Relaxed structures from a DFT study of CHCHCCH2O adsorbed on Ru(10-15)

They can include metastable forms and reference structures, such as a clean host or a free molecule. Learned potentials proposed many of the starting structures, and made any amorphous part.

A slab (C4H4ORu80), relaxed in rev-vdW-DF2 with the first 40 atoms held:
89
Lattice="12.5651 0 0 -1.1695 10.7792 0 0 0 22.5" pbc="T T F"
Ru 6.883 0.747 6
Ru 6.591 3.442 6
Ru 6.299 6.136 6
Ru 6.006 8.831 6
Ru 0.308 0.034 6.134
Ru 0.016 2.728 6.134
Ru -0.276 5.423 6.134
Ru -0.569 8.118 6.134
Ru 4.544 1.856 6.804
Ru 4.252 4.551 6.804
Ru 3.96 7.246 6.804
Ru 3.667 9.941 6.804
Ru 10.535 1.143 6.937
Ru 10.242 3.838 6.937
Ru 9.95 6.533 6.937
Ru 9.657 9.227 6.937
Ru 2.498 0.271 7.607
Ru 2.205 2.966 7.607
Ru 1.913 5.661 7.607
Ru 1.621 8.355 7.607
Ru 8.196 2.252 7.741
Ru 7.903 4.947 7.741
Ru 7.611 7.642 7.741
Ru 7.318 10.337 7.741
Ru 0.159 1.381 8.411
Ru -0.134 4.075 8.411
Ru -0.426 6.77 8.411
Ru -0.718 9.465 8.411
Ru 6.149 0.667 8.544
Ru 5.857 3.362 8.544
Ru 5.564 6.057 8.544
Ru 5.272 8.752 8.544
Ru 10.385 2.49 9.214
Ru 10.092 5.185 9.214
Ru 9.8 7.88 9.214
Ru 9.508 10.574 9.214
Ru 3.81 1.777 9.348
Ru 3.518 4.471 9.348
Ru 3.225 7.166 9.348
Ru 2.933 9.861 9.348
Ru 8.355 0.902 10.02
Ru 8.066 3.603 10.028
Ru 7.773 6.291 10.029
Ru 7.484 8.995 10.033
Ru 1.763 0.194 10.118
Ru 1.466 2.888 10.119
Ru 1.178 5.583 10.114
Ru 0.879 8.276 10.119
Ru 5.994 2.015 10.807
Ru 5.7 4.71 10.795
Ru 5.408 7.406 10.8
Ru 5.119 10.097 10.796
Ru 11.97 1.297 10.944
Ru 11.679 3.992 10.939
Ru 11.393 6.686 10.922
Ru 11.094 9.389 10.943
Ru 3.919 0.427 11.637
Ru 3.632 3.114 11.628
Ru 3.331 5.81 11.639
Ru 3.037 8.508 11.635
Ru 9.627 2.403 11.735
Ru 9.277 5.082 11.838
Ru 9 7.778 11.789
Ru 8.705 10.49 11.857
Ru 1.587 1.555 12.337
Ru 1.285 4.234 12.337
Ru 0.983 6.914 12.345
Ru 0.749 9.637 12.342
Ru 7.518 0.835 12.48
Ru 7.224 3.488 12.48
Ru 6.902 6.206 12.475
Ru 6.629 8.899 12.484
Ru 11.911 2.656 13.084
Ru 11.609 5.355 13.075
Ru 11.344 8.063 13.076
Ru 11.023 10.73 13.083
Ru 5.286 1.934 13.24
Ru 4.991 4.623 13.232
Ru 4.684 7.323 13.234
Ru 4.409 10.023 13.231
C 9.397 7.747 13.832
O 9.748 5.32 13.931
C 9.152 10.272 13.913
C 9.484 9.001 14.508
H 9.992 0.268 14.622
C 9.233 6.469 14.617
H 8.149 6.271 14.804
H 9.734 6.533 15.605
H 9.67 8.985 15.595

A slab (C4H4ORu80), relaxed in rev-vdW-DF2 with the first 40 atoms held:
89
Lattice="12.5651 0 0 -1.1695 10.7792 0 0 0 22.5" pbc="T T F"
Ru 6.883 0.747 6
Ru 6.591 3.442 6
Ru 6.299 6.136 6
Ru 6.006 8.831 6
Ru 0.308 0.034 6.134
Ru 0.016 2.728 6.134
Ru -0.276 5.423 6.134
Ru -0.569 8.118 6.134
Ru 4.544 1.856 6.804
Ru 4.252 4.551 6.804
Ru 3.96 7.246 6.804
Ru 3.667 9.941 6.804
Ru 10.535 1.143 6.937
Ru 10.242 3.838 6.937
Ru 9.95 6.533 6.937
Ru 9.657 9.227 6.937
Ru 2.498 0.271 7.607
Ru 2.205 2.966 7.607
Ru 1.913 5.661 7.607
Ru 1.621 8.355 7.607
Ru 8.196 2.252 7.741
Ru 7.903 4.947 7.741
Ru 7.611 7.642 7.741
Ru 7.318 10.337 7.741
Ru 0.159 1.381 8.411
Ru -0.134 4.075 8.411
Ru -0.426 6.77 8.411
Ru -0.718 9.465 8.411
Ru 6.149 0.667 8.544
Ru 5.857 3.362 8.544
Ru 5.564 6.057 8.544
Ru 5.272 8.752 8.544
Ru 10.385 2.49 9.214
Ru 10.092 5.185 9.214
Ru 9.8 7.88 9.214
Ru 9.508 10.574 9.214
Ru 3.81 1.777 9.348
Ru 3.518 4.471 9.348
Ru 3.225 7.166 9.348
Ru 2.933 9.861 9.348
Ru 8.369 0.912 10.039
Ru 8.065 3.593 10.024
Ru 7.758 6.296 10.006
Ru 7.473 8.993 10.017
Ru 1.756 0.195 10.123
Ru 1.469 2.886 10.117
Ru 1.179 5.585 10.112
Ru 0.885 8.275 10.12
Ru 6.002 2.012 10.798
Ru 5.703 4.708 10.8
Ru 5.413 7.405 10.803
Ru 5.118 10.103 10.804
Ru 11.688 3.997 10.946
Ru 11.384 6.682 10.939
Ru 11.084 9.379 10.944
Ru 11.97 1.292 10.96
Ru 3.913 0.42 11.646
Ru 3.627 3.122 11.644
Ru 3.342 5.823 11.636
Ru 3.049 8.511 11.634
Ru 9.333 5.118 11.718
Ru 9.037 7.767 11.724
Ru 8.707 10.457 11.805
Ru 9.592 2.419 11.858
Ru 1.596 1.55 12.348
Ru 1.335 4.245 12.314
Ru 0.97 6.913 12.333
Ru 0.686 9.616 12.34
Ru 7.512 0.818 12.487
Ru 7.22 3.528 12.478
Ru 6.956 6.206 12.471
Ru 6.646 8.882 12.48
Ru 11.921 2.666 13.123
Ru 11.618 5.344 13.126
Ru 11.317 8.025 13.084
Ru 11.013 10.727 13.093
Ru 5.287 1.941 13.232
Ru 5.007 4.638 13.235
Ru 4.716 7.322 13.236
Ru 4.413 10.019 13.236
C 9.99 2.266 13.925
C 9.034 10.514 13.858
C 10.291 0.998 14.516
H 8.887 9.641 14.507
H 9.124 4.148 14.669
O 11.229 4.129 14.693
C 9.958 3.455 14.876
H 10.488 0.991 15.601
H 9.908 3.138 15.935

A slab (C4H4ORu80), relaxed in rev-vdW-DF2 with the first 40 atoms held:
89
Lattice="12.5651 0 0 -1.1695 10.7792 0 0 0 22.5" pbc="T T F"
Ru 6.883 0.747 6
Ru 6.591 3.442 6
Ru 6.299 6.136 6
Ru 6.006 8.831 6
Ru 0.308 0.034 6.134
Ru 0.016 2.728 6.134
Ru -0.276 5.423 6.134
Ru -0.569 8.118 6.134
Ru 4.544 1.856 6.804
Ru 4.252 4.551 6.804
Ru 3.96 7.246 6.804
Ru 3.667 9.941 6.804
Ru 10.535 1.143 6.937
Ru 10.242 3.838 6.937
Ru 9.95 6.533 6.937
Ru 9.657 9.227 6.937
Ru 2.498 0.271 7.607
Ru 2.205 2.966 7.607
Ru 1.913 5.661 7.607
Ru 1.621 8.355 7.607
Ru 8.196 2.252 7.741
Ru 7.903 4.947 7.741
Ru 7.611 7.642 7.741
Ru 7.318 10.337 7.741
Ru 0.159 1.381 8.411
Ru -0.134 4.075 8.411
Ru -0.426 6.77 8.411
Ru -0.718 9.465 8.411
Ru 6.149 0.667 8.544
Ru 5.857 3.362 8.544
Ru 5.564 6.057 8.544
Ru 5.272 8.752 8.544
Ru 10.385 2.49 9.214
Ru 10.092 5.185 9.214
Ru 9.8 7.88 9.214
Ru 9.508 10.574 9.214
Ru 3.81 1.777 9.348
Ru 3.518 4.471 9.348
Ru 3.225 7.166 9.348
Ru 2.933 9.861 9.348
Ru 8.355 0.899 10.021
Ru 8.047 3.592 10.002
Ru 7.767 6.302 10.021
Ru 7.494 8.987 10.041
Ru 1.761 0.195 10.116
Ru 1.468 2.892 10.121
Ru 1.18 5.581 10.115
Ru 0.884 8.276 10.119
Ru 5.997 2.014 10.803
Ru 5.701 4.71 10.802
Ru 5.413 7.407 10.8
Ru 5.124 10.098 10.797
Ru 11.968 1.304 10.945
Ru 11.39 6.677 10.944
Ru 11.094 9.391 10.949
Ru 11.676 4.005 10.953
Ru 3.922 0.43 11.643
Ru 3.636 3.123 11.629
Ru 3.337 5.807 11.644
Ru 3.042 8.51 11.639
Ru 9.621 2.423 11.728
Ru 9.332 5.083 11.696
Ru 9.014 7.758 11.842
Ru 8.711 10.498 11.838
Ru 1.583 1.552 12.335
Ru 1.272 4.232 12.337
Ru 0.995 6.92 12.332
Ru 0.749 9.638 12.341
Ru 7.521 0.837 12.479
Ru 7.248 3.508 12.471
Ru 6.932 6.192 12.48
Ru 6.638 8.899 12.485
Ru 11.901 2.65 13.093
Ru 11.564 5.385 13.141
Ru 11.354 8.079 13.078
Ru 11.027 10.746 13.083
Ru 5.3 1.941 13.236
Ru 5.01 4.627 13.236
Ru 4.703 7.321 13.232
Ru 4.415 10.024 13.232
C 9.44 7.831 13.918
C 9.115 10.364 13.892
C 9.472 9.127 14.525
H 9.947 0.378 14.574
O 10.549 5.768 14.718
H 8.498 6.022 14.675
C 9.42 6.624 14.852
H 9.656 9.163 15.612
H 9.401 6.958 15.909

A slab (C4H4ORu80), relaxed in rev-vdW-DF2 with the first 40 atoms held:
89
Lattice="12.5651 0 0 -1.1695 10.7792 0 0 0 22.5" pbc="T T F"
Ru 6.883 0.747 6
Ru 6.591 3.442 6
Ru 6.299 6.136 6
Ru 6.006 8.831 6
Ru 0.308 0.034 6.134
Ru 0.016 2.728 6.134
Ru -0.276 5.423 6.134
Ru -0.569 8.118 6.134
Ru 4.544 1.856 6.804
Ru 4.252 4.551 6.804
Ru 3.96 7.246 6.804
Ru 3.667 9.941 6.804
Ru 10.535 1.143 6.937
Ru 10.242 3.838 6.937
Ru 9.95 6.533 6.937
Ru 9.657 9.227 6.937
Ru 2.498 0.271 7.607
Ru 2.205 2.966 7.607
Ru 1.913 5.661 7.607
Ru 1.621 8.355 7.607
Ru 8.196 2.252 7.741
Ru 7.903 4.947 7.741
Ru 7.611 7.642 7.741
Ru 7.318 10.337 7.741
Ru 0.159 1.381 8.411
Ru -0.134 4.075 8.411
Ru -0.426 6.77 8.411
Ru -0.718 9.465 8.411
Ru 6.149 0.667 8.544
Ru 5.857 3.362 8.544
Ru 5.564 6.057 8.544
Ru 5.272 8.752 8.544
Ru 10.385 2.49 9.214
Ru 10.092 5.185 9.214
Ru 9.8 7.88 9.214
Ru 9.508 10.574 9.214
Ru 3.81 1.777 9.348
Ru 3.518 4.471 9.348
Ru 3.225 7.166 9.348
Ru 2.933 9.861 9.348
Ru 8.361 0.912 10.033
Ru 8.053 3.606 10.021
Ru 7.764 6.296 10.014
Ru 7.481 8.996 10.027
Ru 1.765 0.19 10.108
Ru 1.464 2.886 10.121
Ru 1.181 5.582 10.12
Ru 0.882 8.276 10.113
Ru 5.99 2.014 10.803
Ru 5.701 4.708 10.797
Ru 5.41 7.405 10.807
Ru 5.118 10.099 10.793
Ru 11.986 1.293 10.926
Ru 11.679 4 10.941
Ru 11.389 6.678 10.95
Ru 11.097 9.376 10.941
Ru 3.913 0.422 11.638
Ru 3.623 3.124 11.631
Ru 3.34 5.813 11.638
Ru 3.049 8.502 11.625
Ru 9.044 7.795 11.729
Ru 9.592 2.407 11.814
Ru 9.286 5.114 11.807
Ru 8.698 10.477 11.833
Ru 1.604 1.499 12.342
Ru 1.314 4.256 12.35
Ru 1.025 6.954 12.333
Ru 0.704 9.614 12.334
Ru 7.484 0.8 12.476
Ru 7.201 3.504 12.514
Ru 6.935 6.231 12.476
Ru 6.643 8.878 12.479
Ru 11.967 2.653 13.049
Ru 11.576 5.331 13.085
Ru 11.338 8.033 13.088
Ru 11.041 10.735 13.077
Ru 5.259 1.925 13.233
Ru 4.991 4.636 13.231
Ru 4.703 7.327 13.24
Ru 4.405 10.014 13.23
C 10.141 2.339 13.902
C 9.736 4.847 13.884
O 9.172 10.678 13.925
C 9.306 3.48 14.109
H 9.243 5.589 14.532
C 9.835 1.046 14.612
H 8.726 0.912 14.722
H 8.372 3.329 14.699
H 10.27 1.046 15.631
